Relaxed structures: P63/mmc TaS2(0001) on Fd-3m PrMg2(111)

13 cells of TaS2(0001) on 4 of PrMg2(111), with [52-70] along [10-1]; the film is strained by +2.6% and +2.6% in the plane and −1.9% along its normal. The learned potential PET-MAD placed the film on the substrate, for up to three pairs of terminations. DFT then relaxed up to 6 Å on each side of the interface, with the rest of the substrate held and the rest of the film rigid, and the same atoms of each slab alone.

The interface (48 Mg, 24 Pr, 52 S and 26 Ta atoms), relaxed in r2SCAN+rVV10:
150
Lattice="12.2881 0 0 -6.1441 10.6418 0 0 0 38.4" pbc="T T F"
Mg 1.529 0.885 7.272
Mg 4.587 0.884 7.271
Mg 7.673 0.885 7.272
Mg 10.731 0.884 7.271
Mg 3.059 3.533 7.275
Mg 9.204 3.533 7.275
Mg -1.543 6.206 7.272
Mg 1.515 6.205 7.271
Mg 4.601 6.206 7.272
Mg 7.659 6.205 7.271
Mg -0.012 8.854 7.275
Mg 6.132 8.854 7.275
Pr -0.014 3.541 9.083
Pr 6.13 3.541 9.083
Pr -3.086 8.862 9.083
Pr 3.058 8.862 9.083
Mg 3.067 1.768 9.738
Mg 9.211 1.768 9.738
Mg -0.005 7.089 9.738
Mg 6.139 7.089 9.738
Pr 6.138 0.003 10.284
Pr 12.282 0.003 10.284
Pr 3.066 5.324 10.284
Pr 9.21 5.324 10.284
Mg 3.072 0 12.227
Mg 9.216 0 12.227
Mg -1.536 2.66 12.227
Mg 1.536 2.66 12.227
Mg 4.608 2.66 12.227
Mg 7.68 2.66 12.227
Mg 0 5.321 12.227
Mg 6.144 5.321 12.227
Mg -4.608 7.981 12.227
Mg -1.536 7.981 12.227
Mg 1.536 7.981 12.227
Mg 4.608 7.981 12.227
Pr 0 0 14.109
Pr 6.144 0 14.109
Pr -3.072 5.321 14.109
Pr 3.072 5.321 14.109
Mg 0 3.547 14.736
Mg 6.144 3.547 14.736
Mg -3.072 8.868 14.736
Mg 3.072 8.868 14.736
Pr 3.083 1.782 15.411
Pr 9.212 1.771 15.41
Pr -0.003 7.092 15.4
Pr 6.153 7.097 15.402
Mg -1.64 4.493 17.112
Mg 3.06 6.989 17.108
Mg -1.443 9.816 17.111
Mg -0.064 1.771 17.203
Mg 4.627 9.728 17.203
Mg -4.603 9.811 17.196
Mg 6.115 1.772 17.323
Mg 7.688 4.427 17.331
Mg 1.469 4.453 17.302
Mg 4.603 4.468 17.313
Mg -3.047 7.142 17.299
Mg 1.544 9.71 17.282
Pr 9.166 1.547 19.388
Pr 2.859 1.919 19.383
Pr 6.349 7.208 19.388
Pr -0.021 7.113 19.624
Mg 12.261 0.015 19.669
Pr -0.498 3.589 19.927
Mg 2.878 5.188 19.883
Mg -3.127 5.552 19.885
Pr 3.255 8.44 19.929
Pr -2.818 9.285 19.93
Mg 0.187 10.583 19.882
Pr 6.118 3.563 20.242
S -1.39 5.692 21.913
S 1.895 6.632 21.916
S -0.561 9.013 21.913
S 3.249 0.79 22.008
S 6.641 1.547 21.994
S 9.966 2.468 22.003
S 4.114 4.129 21.998
S 7.615 5.025 21.99
S 5.153 7.44 22.002
S 12.267 0.018 22.13
S 1.065 3.228 22.089
S -3.926 8.117 22.089
S 2.799 9.995 22.082
Ta 4.711 2.176 23.524
Ta 8.031 3.036 23.518
Ta -0.906 3.839 23.549
Ta 5.63 5.486 23.521
Ta -0.02 7.11 23.498
Ta 3.259 7.984 23.549
Ta -2.411 9.518 23.549
Ta 10.394 0.596 23.647
Ta 2.332 4.703 23.593
Ta -3.288 6.283 23.589
Ta 6.555 8.749 23.649
Ta 0.89 10.36 23.588
Ta 1.412 1.35 23.652
S 6.598 1.673 25.035
S 4.249 4.101 25.034
S 7.526 4.92 25.033
S -1.388 5.744 25.041
S 1.846 6.615 25.042
S -0.519 8.978 25.04
S 3.341 0.803 25.066
S 9.903 2.535 25.063
S 0.96 3.311 25.108
S 5.121 7.351 25.065
S -3.805 8.164 25.105
S 2.782 9.862 25.105
S 12.264 0.015 25.162
S 5.174 0.288 28.034
S 8.482 1.107 28.034
S -0.497 1.925 28.034
S 2.811 2.744 28.034
S 6.119 3.562 28.034
S 9.428 4.381 28.034
S 0.448 5.199 28.034
S 3.756 6.018 28.034
S 7.064 6.837 28.034
S -1.915 7.655 28.034
S 1.393 8.474 28.034
S 4.701 9.293 28.034
S -4.278 10.111 28.034
Ta 10.374 0.559 29.549
Ta 1.394 1.378 29.549
Ta 4.702 2.196 29.549
Ta 8.011 3.015 29.549
Ta -0.969 3.834 29.549
Ta 2.339 4.652 29.549
Ta 5.648 5.471 29.549
Ta -3.332 6.29 29.549
Ta -0.024 7.108 29.549
Ta 3.285 7.927 29.549
Ta 6.593 8.745 29.549
Ta -2.387 9.564 29.549
Ta 0.921 10.383 29.549
S 5.177 0.282 31.082
S 8.485 1.101 31.082
S -0.495 1.919 31.082
S 2.814 2.738 31.082
S 6.122 3.557 31.082
S 9.43 4.375 31.082
S 0.451 5.194 31.082
S 3.759 6.012 31.082
S 7.067 6.831 31.082
S -1.912 7.65 31.082
S 1.396 8.468 31.082
S 4.704 9.287 31.082
S -4.276 10.105 31.082

The strained slab of P63/mmc TaS2(0001) alone (52 S and 26 Ta atoms), relaxed in r2SCAN+rVV10:
78
Lattice="12.2881 0 0 -6.1441 10.6418 0 0 0 22.4" pbc="T T F"
S -0.018 0.042 6.654
S 3.29 0.86 6.653
S 6.599 1.679 6.654
S 9.907 2.497 6.654
S 0.927 3.316 6.653
S 4.236 4.135 6.654
S 7.544 4.953 6.654
S -1.436 5.772 6.654
S 1.873 6.59 6.654
S 5.181 7.409 6.654
S -3.799 8.228 6.654
S -0.49 9.046 6.654
S 2.817 9.865 6.654
Ta 10.386 0.589 8.186
Ta 1.407 1.409 8.186
Ta 4.714 2.226 8.186
Ta 8.023 3.045 8.186
Ta -0.956 3.865 8.186
Ta 2.351 4.681 8.186
Ta 5.661 5.501 8.186
Ta -3.32 6.32 8.186
Ta -0.011 7.137 8.186
Ta 3.297 7.957 8.186
Ta 6.605 8.775 8.186
Ta -2.374 9.595 8.186
Ta 0.933 10.413 8.186
S -0.016 0.04 9.711
S 3.292 0.857 9.712
S 6.6 1.677 9.711
S 9.909 2.495 9.711
S 0.928 3.313 9.711
S 4.237 4.133 9.711
S 7.545 4.951 9.711
S -1.435 5.77 9.711
S 1.874 6.588 9.711
S 5.182 7.407 9.711
S -3.797 8.225 9.711
S -0.489 9.044 9.711
S 2.819 9.863 9.711
S 5.174 0.327 12.692
S 8.482 1.145 12.692
S -0.498 1.964 12.692
S 2.811 2.783 12.692
S 6.119 3.601 12.692
S 9.427 4.42 12.692
S 0.447 5.238 12.692
S 3.756 6.057 12.692
S 7.064 6.876 12.692
S -1.916 7.694 12.692
S 1.393 8.513 12.692
S 4.701 9.331 12.692
S -4.279 10.15 12.692
Ta 10.373 0.598 14.208
Ta 1.394 1.417 14.208
Ta 4.702 2.235 14.208
Ta 8.01 3.054 14.208
Ta -0.969 3.873 14.208
Ta 2.339 4.691 14.208
Ta 5.647 5.51 14.208
Ta -3.332 6.328 14.208
Ta -0.024 7.147 14.208
Ta 3.284 7.965 14.208
Ta 6.592 8.784 14.208
Ta -2.387 9.603 14.208
Ta 0.921 10.421 14.208
S 5.176 0.321 15.741
S 8.485 1.139 15.741
S -0.495 1.958 15.741
S 2.813 2.777 15.741
S 6.122 3.595 15.741
S 9.43 4.414 15.741
S 0.45 5.233 15.741
S 3.759 6.051 15.741
S 7.067 6.87 15.741
S -1.913 7.688 15.741
S 1.395 8.507 15.741
S 4.704 9.326 15.741
S -4.276 10.144 15.741

The interface (48 Mg, 24 Pr, 52 S and 26 Ta atoms), relaxed in r2SCAN+rVV10:
150
Lattice="12.2881 0 0 -6.1441 10.6418 0 0 0 38.4" pbc="T T F"
Pr 3.063 1.764 7.212
Pr 9.207 1.764 7.212
Pr -0.009 7.085 7.212
Pr 6.135 7.085 7.212
Mg 3.065 5.316 7.547
Mg 9.209 5.316 7.547
Mg -0.007 10.637 7.547
Mg 6.137 10.637 7.547
Pr 0.002 3.548 8.315
Pr 6.146 3.548 8.315
Pr -3.07 8.869 8.315
Pr 3.074 8.869 8.315
Mg 1.535 0.886 10.162
Mg 4.605 0.883 10.168
Mg 7.679 0.886 10.162
Mg 10.749 0.883 10.168
Mg 3.073 3.546 10.162
Mg 9.217 3.546 10.162
Mg -1.537 6.207 10.162
Mg 1.533 6.204 10.168
Mg 4.607 6.207 10.162
Mg 7.678 6.204 10.168
Mg 0.001 8.867 10.162
Mg 6.145 8.867 10.162
Pr 0 3.547 12.06
Pr 6.144 3.547 12.06
Pr -3.072 8.868 12.06
Pr 3.072 8.868 12.06
Mg 3.072 1.774 12.687
Mg 9.216 1.774 12.687
Mg 0 7.095 12.687
Mg 6.144 7.095 12.687
Pr 0 0 13.314
Pr 6.144 0 13.314
Pr -3.072 5.321 13.314
Pr 3.072 5.321 13.314
Mg 3.072 0 15.195
Mg 9.216 0 15.195
Mg -1.536 2.66 15.195
Mg 1.536 2.66 15.195
Mg 4.608 2.66 15.195
Mg 7.68 2.66 15.195
Mg 0 5.321 15.195
Mg 6.144 5.321 15.195
Mg -4.608 7.981 15.195
Mg -1.536 7.981 15.195
Mg 1.536 7.981 15.195
Mg 4.608 7.981 15.195
Pr 3.14 5.342 17.147
Pr 9.177 5.328 17.142
Pr -6.106 10.578 17.153
Pr 0.03 10.623 17.259
Mg -0.004 3.543 17.551
Mg 6.143 3.542 17.735
Mg -3.076 8.876 17.73
Mg 3.064 8.87 17.73
Pr 3.127 1.803 18.24
Pr 6.1 7.124 18.219
Pr -0.093 7.169 18.24
Pr 9.155 1.725 18.251
Mg 0.056 1.789 19.828
Mg -1.587 4.371 19.817
Mg 1.473 4.518 19.811
Mg 4.424 4.316 20.148
Mg 7.671 4.598 20.132
Mg -2.899 7.016 20.149
Mg 3.165 7.007 20.115
Mg -4.734 9.718 20.126
Mg 4.589 9.961 20.162
Mg 6.04 1.777 20.303
Mg -1.488 9.672 20.29
Mg 1.586 9.822 20.284
S 9.467 0.787 22.011
S 3.818 2.44 22.005
S -0.936 7.359 22.006
S 7.132 3.243 22.123
S 4.742 5.755 22.115
S 8.022 6.498 22.12
S 2.365 8.164 22.127
S 5.732 8.969 22.113
S -3.288 9.822 22.123
S 0.017 10.622 22.141
S 0.506 1.628 22.192
S -1.861 4.056 22.194
S 1.427 4.896 22.192
Ta 11.355 0.236 23.674
Ta 2.412 1.092 23.684
Ta 5.682 1.907 23.677
Ta 9.006 2.672 23.686
Ta 0.027 3.526 23.747
Ta 3.349 4.344 23.672
Ta 6.611 5.158 23.698
Ta -2.346 5.999 23.674
Ta 0.934 6.815 23.684
Ta 4.287 7.644 23.698
Ta -4.691 8.415 23.698
Ta -1.405 9.234 23.677
Ta 1.93 10.084 23.68
S 9.481 0.784 25.166
S 0.506 1.587 25.191
S 3.813 2.446 25.161
S 7.112 3.246 25.172
S -1.896 4.076 25.19
S 1.46 4.916 25.19
S 4.737 5.723 25.178
S 8.052 6.509 25.178
S -0.938 7.35 25.164
S 2.377 8.171 25.169
S 5.711 8.986 25.178
S -3.281 9.806 25.169
S 0.019 10.621 25.165
S 4.232 0.534 28.116
S 7.54 1.353 28.116
S 10.849 2.171 28.116
S 1.869 2.99 28.116
S 5.177 3.809 28.116
S 8.486 4.627 28.116
S -0.494 5.446 28.116
S 2.814 6.264 28.116
S 6.123 7.083 28.116
S -2.857 7.902 28.116
S 0.451 8.72 28.116
S 3.759 9.539 28.116
S -5.22 10.357 28.116
Ta 11.321 0.26 29.632
Ta 2.341 1.078 29.632
Ta 5.649 1.897 29.632
Ta 8.957 2.716 29.632
Ta -0.022 3.534 29.632
Ta 3.286 4.353 29.632
Ta 6.594 5.171 29.632
Ta -2.385 5.99 29.632
Ta 0.923 6.809 29.632
Ta 4.231 7.627 29.632
Ta -4.748 8.446 29.632
Ta -1.44 9.264 29.632
Ta 1.868 10.083 29.632
S 4.229 0.529 31.165
S 7.537 1.347 31.165
S 10.845 2.166 31.165
S 1.865 2.985 31.165
S 5.174 3.803 31.165
S 8.482 4.622 31.165
S -0.498 5.441 31.165
S 2.811 6.259 31.165
S 6.119 7.078 31.165
S -2.861 7.896 31.165
S 0.448 8.715 31.165
S 3.756 9.534 31.165
S -5.224 10.352 31.165
